Monoclinic Y10BC from first principles

This crystal was modelled from Y5C (R-3m; itself a constructed crystal) by making a 2 + 2 superlattice of C and B (10-10) planes.

We optimised the atoms and lattice with plane-wave r2SCAN in VASP, keeping the symmetry. For comparison we relaxed it with PBEsol (Quantum ESPRESSO) and the machine-learned potential MACE-MPA-0.

Computing times, on virtual CPUs of a shared Intel Xeon server
Method | k-points | One run
r2SCAN (VASP) | 9×3×2 | not given
PBEsol (Quantum ESPRESSO) | 9×3×2 | 9.7 min on 16 CPUs
MACE-MPA-0 | n/a | under 1 s on 1 CPU
One run is the wall time to compute the 24-atom cell from scratch, at fixed geometry with those k-points, plus any analysis of its bands, orbitals and charges, which differs between methods.

The formation energy's elemental references include diamond-cubic C. The density of states is a broadened average over interpolated bands, and can be 20% or more from the value at the Fermi level itself.

Property | r2SCAN | PBEsol | MACE-MPA-0
Formation energy (eV/atom) | −0.089 | −0.041 | −0.060
Volume per atom (Å³) | 29.11 | 27.19 | 28.27
Bulk modulus (GPa) | n/a | n/a | 44
Density of states within 0.4 eV of E_F (states/eV per atom) | 1.30 | 1.33 | n/a

It has no band gap in r2SCAN, and the states at the Fermi level are mainly Y d and Y p.

At 0 K, MACE-MPA-0 finds no imaginary vibration in a supercell of 48 atoms.

data_Y10BC
_symmetry_space_group_name_H-M 'P21/m'
_symmetry_Int_Tables_number 11
_cell_length_a 12.856
_cell_length_b 3.576
_cell_length_c 15.745
_cell_angle_alpha 90
_cell_angle_beta 105.18
_cell_angle_gamma 90
loop_
_atom_site_label
_atom_site_fract_x
_atom_site_fract_y
_atom_site_fract_z
B1 0.6298 0.25 0.4988
C1 0.1191 0.25 0.5002
Y1 0.1254 0.25 0.0001
Y2 0.3756 0.75 0.0004
Y3 0.3109 0.25 0.5953
Y4 0.1735 0.75 0.4111
Y5 0.0687 0.75 0.5882
Y6 0.4308 0.25 0.4036
Y7 0.5276 0.25 0.1929
Y8 0.0259 0.25 0.1905
Y9 0.2757 0.75 0.1918
Y10 0.2225 0.25 0.8094